Relaxed surfaces of ZnSe (P-3m1)

Miller indices refer to the conventional cell with roughly a = 12.2 Å, c = 6.4 Å. A slab's termination, or an adsorbate's site, needn't be the most stable one. Unless it was free, the lattice is the bulk crystal's, which may come from another functional.

A (0001) slab (24 Se and 24 Zn atoms), relaxed in r2SCAN+rVV10:
48
Lattice="11.8898 0 0 -5.9449 10.2969 0 0 0 24.6298" pbc="T T F"
Se -1.966 5.73 6.894
Se 1.966 5.73 6.894
Se 0 9.134 6.894
Zn 5.945 1.115 7.596
Zn 3.938 4.591 7.596
Zn 7.951 4.591 7.596
Se 3.777 2.181 7.706
Se 8.113 2.181 7.706
Se 5.945 5.935 7.706
Zn 0 5.022 8.086
Zn -1.596 7.786 8.086
Zn 1.596 7.786 8.086
Zn 4.281 2.472 9.975
Zn 7.608 2.472 9.975
Zn 5.945 5.353 9.975
Se 0 4.357 10.36
Se -2.172 8.119 10.36
Se 2.172 8.119 10.36
Zn -1.765 5.846 11.029
Zn 1.765 5.846 11.029
Zn 0 8.903 11.029
Se 5.945 1.147 11.057
Se 3.965 4.575 11.057
Se 7.924 4.575 11.057
Zn 5.945 1.394 13.601
Zn 4.18 4.451 13.601
Zn 7.71 4.451 13.601
Se -1.98 5.722 13.573
Se 1.98 5.722 13.573
Se 0 9.15 13.573
Se 3.773 2.178 14.27
Se 8.117 2.178 14.27
Se 5.945 5.94 14.27
Zn 0 4.944 14.655
Zn -1.663 7.825 14.655
Zn 1.663 7.825 14.655
Zn 4.349 2.511 16.544
Zn 7.541 2.511 16.544
Zn 5.945 5.275 16.544
Se 0 4.362 16.924
Se -2.168 8.116 16.924
Se 2.168 8.116 16.924
Zn -2.006 5.706 17.034
Zn 2.006 5.706 17.034
Zn 0 9.181 17.034
Se 5.945 1.163 17.736
Se 3.979 4.567 17.736
Se 7.911 4.567 17.736

A (01-12) slab (48 Se and 48 Zn atoms), relaxed in r2SCAN+rVV10 with the first 52 atoms held:
96
Lattice="11.8898 0 0 0 21.607 0 0 0 29.5267" pbc="T T F"
Se 3.97 6.734 11.514
Se 7.92 6.734 11.514
Se 3.97 18.831 11.781
Se 7.92 18.831 11.781
Se 0 6.683 12.101
Se 2.181 15.281 12.336
Se 9.709 15.281 12.336
Zn 1.779 17.661 12.276
Zn 10.111 17.661 12.276
Zn 5.945 7.791 12.355
Se 5.945 3.473 12.549
Zn 5.945 1.027 13.202
Zn 4.305 5.084 13.214
Zn 7.585 5.084 13.214
Zn 1.64 10.666 13.196
Zn 10.25 10.666 13.196
Zn 0 14.724 13.208
Se 0 12.277 13.861
Se 3.764 0.47 14.074
Se 8.126 0.47 14.074
Zn 0 7.959 14.056
Zn 4.166 19.697 14.135
Zn 7.724 19.697 14.135
Se 5.945 9.068 14.309
Se 1.975 18.527 14.63
Se 9.914 18.527 14.63
Se 1.975 9.017 14.897
Se 9.914 9.017 14.897
Se 5.945 18.476 15.218
Zn 4.166 7.847 15.392
Zn 7.724 7.847 15.392
Se 3.764 5.467 15.452
Se 8.126 5.467 15.452
Zn 0 19.584 15.471
Se 0 15.266 15.665
Zn 4.305 0.852 16.312
Zn 7.585 0.852 16.312
Zn 5.945 4.91 16.324
Zn 0 12.82 16.319
Zn 1.64 16.877 16.33
Zn 10.25 16.877 16.33
Se 5.945 2.463 16.978
Se 2.181 12.263 17.191
Se 9.709 12.263 17.191
Zn 5.945 19.752 17.172
Zn 1.779 9.883 17.251
Zn 10.111 9.883 17.251
Se 0 20.861 17.425
Se 3.97 8.713 17.746
Se 7.92 8.713 17.746
Se 3.97 20.81 18.013
Se 7.92 20.81 18.013
Zn 5.945 20.174 7.79
Se 3.687 19.996 7.97
Se 8.203 19.996 7.97
Se 1.941 16.388 8.286
Se 9.949 16.388 8.286
Zn 3.873 17.666 8.699
Zn 8.017 17.666 8.699
Se 5.945 16.473 9.091
Zn 0 17.449 9.234
Se 0 13.237 9.283
Zn 1.591 14.833 10.097
Zn 10.299 14.833 10.097
Zn 4.366 20.609 10.241
Zn 7.524 20.609 10.241
Se 5.945 0.679 10.612
Zn 0 11.238 10.56
Se 2.164 10.277 10.955
Se 9.725 10.277 10.955
Zn 5.945 17.71 11.086
Se 0 18.833 11.141
Zn 1.984 7.973 11.655
Zn 9.905 7.973 11.655
Zn 1.984 19.571 17.872
Zn 9.905 19.571 17.872
Se 0 8.711 18.385
Zn 5.945 9.833 18.441
Se 2.164 17.267 18.572
Se 9.725 17.267 18.572
Se 5.945 5.257 18.915
Zn 0 16.306 18.967
Zn 4.366 6.934 19.286
Zn 7.524 6.934 19.286
Zn 1.591 12.711 19.43
Zn 10.299 12.711 19.43
Se 0 14.307 20.244
Zn 0 10.095 20.293
Se 5.945 11.071 20.436
Zn 3.873 9.878 20.828
Zn 8.017 9.878 20.828
Se 1.941 11.156 21.24
Se 9.949 11.156 21.24
Se 3.687 7.548 21.556
Se 8.203 7.548 21.556
Zn 5.945 7.37 21.737

A (01-12) slab (72 Se and 72 Zn atoms), relaxed in r2SCAN+rVV10 with the first 52 atoms held:
144
Lattice="11.8898 0 0 0 21.607 0 0 0 35.7591" pbc="T T F"
Se 1.975 18.527 14.63
Se 9.914 18.527 14.63
Se 1.975 9.017 14.897
Se 9.914 9.017 14.897
Se 5.945 18.476 15.218
Zn 4.166 7.847 15.392
Zn 7.724 7.847 15.392
Se 3.764 5.467 15.452
Se 8.126 5.467 15.452
Zn 0 19.584 15.471
Se 0 15.266 15.665
Zn 4.305 0.852 16.312
Zn 7.585 0.852 16.312
Zn 5.945 4.91 16.324
Zn 0 12.82 16.319
Zn 1.64 16.877 16.33
Zn 10.25 16.877 16.33
Se 5.945 2.463 16.978
Se 2.181 12.263 17.191
Se 9.709 12.263 17.191
Zn 5.945 19.752 17.172
Zn 1.779 9.883 17.251
Zn 10.111 9.883 17.251
Se 0 20.861 17.425
Se 3.97 8.713 17.746
Se 7.92 8.713 17.746
Se 3.97 20.81 18.013
Se 7.92 20.81 18.013
Se 0 8.662 18.334
Zn 1.779 19.64 18.508
Zn 10.111 19.64 18.508
Zn 5.945 9.77 18.587
Se 2.181 17.26 18.568
Se 9.709 17.26 18.568
Se 5.945 5.452 18.782
Zn 5.945 3.006 19.435
Zn 4.305 7.063 19.447
Zn 7.585 7.063 19.447
Zn 1.64 12.645 19.429
Zn 10.25 12.645 19.429
Zn 0 16.703 19.441
Se 0 14.256 20.094
Se 3.764 2.449 20.307
Se 8.126 2.449 20.307
Zn 0 9.938 20.288
Zn 4.166 0.069 20.367
Zn 7.724 0.069 20.367
Se 5.945 11.047 20.541
Se 1.975 20.506 20.862
Se 9.914 20.506 20.862
Se 1.975 10.995 21.129
Se 9.914 10.995 21.129
Zn 5.945 20.185 7.833
Se 3.687 19.976 8.004
Se 8.203 19.976 8.004
Se 1.943 16.368 8.265
Se 9.947 16.368 8.265
Zn 3.876 17.639 8.708
Zn 8.014 17.639 8.708
Se 5.945 16.458 9.136
Zn 0 17.42 9.217
Se 0 13.192 9.26
Zn 1.582 14.8 10.06
Zn 10.308 14.8 10.06
Zn 4.356 20.554 10.289
Zn 7.534 20.554 10.289
Se 5.945 0.637 10.588
Zn 0 11.23 10.602
Se 2.182 10.303 11.002
Se 9.708 10.303 11.002
Zn 5.945 17.718 11.122
Se 0 18.799 11.131
Se 3.985 6.695 11.381
Se 7.905 6.695 11.381
Zn 2.02 7.977 11.648
Zn 9.87 7.977 11.648
Se 3.939 18.784 11.823
Se 7.951 18.784 11.823
Se 0 6.73 12.109
Zn 5.945 7.734 12.31
Se 2.175 15.236 12.302
Se 9.715 15.236 12.302
Zn 1.728 17.6 12.302
Zn 10.162 17.6 12.302
Se 5.945 3.583 12.356
Zn 5.945 1.284 13.135
Zn 4.343 5.13 13.19
Zn 7.547 5.13 13.19
Zn 1.68 10.712 13.25
Zn 10.21 10.712 13.25
Zn 0 14.741 13.202
Se 0 12.295 13.863
Se 3.805 0.492 14.052
Se 8.084 0.492 14.052
Zn 0 7.93 14.112
Zn 4.168 19.738 14.184
Zn 7.722 19.738 14.184
Se 5.945 9.042 14.282
Se 5.945 20.481 21.477
Zn 4.168 9.785 21.575
Zn 7.722 9.785 21.575
Zn 0 21.593 21.647
Se 3.805 7.424 21.707
Se 8.084 7.424 21.707
Se 0 17.228 21.896
Zn 1.68 18.811 22.51
Zn 10.21 18.811 22.51
Zn 4.343 2.786 22.569
Zn 7.547 2.786 22.569
Zn 5.945 6.631 22.624
Zn 0 14.782 22.557
Zn 5.945 0.182 23.45
Se 5.945 4.332 23.403
Zn 1.728 11.923 23.457
Zn 10.162 11.923 23.457
Se 2.175 14.286 23.457
Se 9.715 14.286 23.457
Se 0 1.186 23.65
Se 3.939 10.738 23.936
Se 7.951 10.738 23.936
Zn 2.02 21.546 24.111
Zn 9.87 21.546 24.111
Se 3.985 1.22 24.378
Se 7.905 1.22 24.378
Se 0 10.724 24.629
Zn 5.945 11.805 24.637
Se 2.182 19.22 24.758
Se 9.708 19.22 24.758
Se 5.945 7.278 25.171
Zn 0 18.293 25.157
Zn 4.356 8.969 25.47
Zn 7.534 8.969 25.47
Zn 1.582 14.723 25.699
Zn 10.308 14.723 25.699
Zn 0 12.102 26.542
Se 0 16.331 26.499
Se 5.945 13.065 26.623
Zn 3.876 11.884 27.051
Zn 8.014 11.884 27.051
Se 1.943 13.155 27.494
Se 9.947 13.155 27.494
Se 3.687 9.547 27.755
Se 8.203 9.547 27.755
Zn 5.945 9.338 27.926
